Relaxed structures from a DFT study of gaseous MgI(NH2); name: amidoiodomagnesium

They can include metastable forms and fragments. An ion may have rearranged or come apart. Learned potentials proposed many of the starting structures.

The neutral form of MgI(NH2) (2 H, 1 I, 1 Mg and 1 N atoms, singlet), relaxed in ωB97X-D3(BJ):
5
pbc="F F F"
Mg -0.273 0.19 -0.797
I -1.065 0.75 -3.118
N 0.32 -0.225 0.937
H -0.045 -0.951 1.535
H 1.062 0.236 1.443

The cation of MgI(NH2) (2 H, 1 I, 1 Mg and 1 N atoms, charge +1, doublet), relaxed in ωB97X-D3(BJ):
5
pbc="F F F"
Mg -0.264 0.197 -0.959
I -0.918 0.656 -3.271
N 0.288 -0.206 1.028
H -0.239 -0.773 1.7
H 1.133 0.126 1.503

The anion of MgI(NH2) (2 H, 1 I, 1 Mg and 1 N atoms, charge -1, doublet), relaxed in ωB97X-D3(BJ):
5
pbc="F F F"
Mg 1.024 0.694 -0.343
I -0.395 1.947 -2.275
N 0.008 -0.616 0.671
H -0.97 -0.828 0.515
H 0.333 -1.196 1.433
